Relaxed point defects in Zn2Ti3O8 (P63mc)

Each is one defect in a periodic cell, named by the atoms that it adds and removes. Nearby atoms may have rearranged, and its site needn't be the most stable one. Unless it was free, the lattice is the bulk crystal's, which may come from another functional.

Ti in place of one O atom (O47Ti19Zn12, charge +3, atomic moments summing to 0.9 μB), loosely relaxed in r2SCAN:
78
Lattice="-8.8743 -5.1236 0 0 -10.2471 0 -5.9162 0 9.337" pbc="T T T"
O -2.947 -10.098 0.353
O -4.229 -7.838 0.41
O -1.688 -7.818 0.431
O -7.238 -12.981 0.461
O -8.915 -10.15 0.502
O -7.57 -7.837 0.451
O -5.875 -5.03 0.521
O -4.531 -2.752 0.482
O -1.401 -2.754 0.499
O -5.915 -10.321 0.559
O -8.874 -5.187 0.597
O -2.954 -5.196 0.759
Ti -5.836 -11.994 1.509
Ti -7.395 -9.568 1.582
Ti -1.452 -9.56 1.632
Ti -4.515 -9.468 1.611
Ti -8.808 -6.86 1.566
Ti -7.455 -4.324 1.608
Ti -1.516 -4.227 1.729
Ti -2.877 -6.884 1.803
Ti -4.469 -4.373 1.757
O -8.905 -13.771 2.548
O -7.316 -11.157 2.536
O -4.466 -11.119 2.508
O -5.916 -8.649 2.495
O -10.327 -6.033 2.536
O -7.441 -6.017 2.547
O -10.373 -11.145 2.641
O -4.378 -6.061 2.623
O -8.852 -8.603 2.665
O -2.958 -8.639 2.658
O -2.988 -3.562 2.669
O -5.93 -3.461 2.669
Zn -3.01 -1.76 3.547
Zn -8.805 -11.992 3.578
Zn -5.927 -6.947 3.556
Zn -8.859 -8.649 4.647
Zn -2.987 -8.585 4.659
Zn -5.9 -3.428 4.654
O -10.491 -7.704 5.126
O -7.233 -7.692 5.112
O -11.837 -5.353 5.123
O -5.906 -5.334 5.127
O -10.223 -12.757 5.213
O -8.869 -10.51 5.246
O -4.593 -7.635 5.161
O -8.874 -5.251 5.204
O -7.55 -2.513 5.185
O -4.27 -2.518 5.16
O -11.808 -10.304 5.34
O -5.921 -10.332 5.329
Ti -10.402 -6.098 6.074
Ti -7.328 -6.055 6.084
Ti -8.889 -3.539 6.064
Ti -10.393 -11.103 6.327
Ti -7.358 -11.108 6.338
Ti -11.931 -8.629 6.308
Ti -5.867 -8.645 6.304
Ti -4.372 -6.069 6.36
Ti -4.506 -0.903 6.368
O -13.29 -9.474 7.25
O -10.285 -4.408 7.209
O -7.472 -4.4 7.223
O -13.341 -14.594 7.265
O -11.812 -11.965 7.287
O -10.34 -9.392 7.32
O -7.405 -9.372 7.333
O -11.799 -6.881 7.305
O -8.872 -6.924 7.29
O -5.932 -6.86 7.305
O -5.928 -1.718 7.291
Zn -11.798 -13.767 8.301
Ti -8.876 -8.646 8.34
Zn -8.885 -5.233 8.293
Zn -5.952 -3.504 8.302
Zn -8.871 -12.076 8.805
Zn -11.831 -6.909 9.332
Zn -5.916 -6.908 9.329
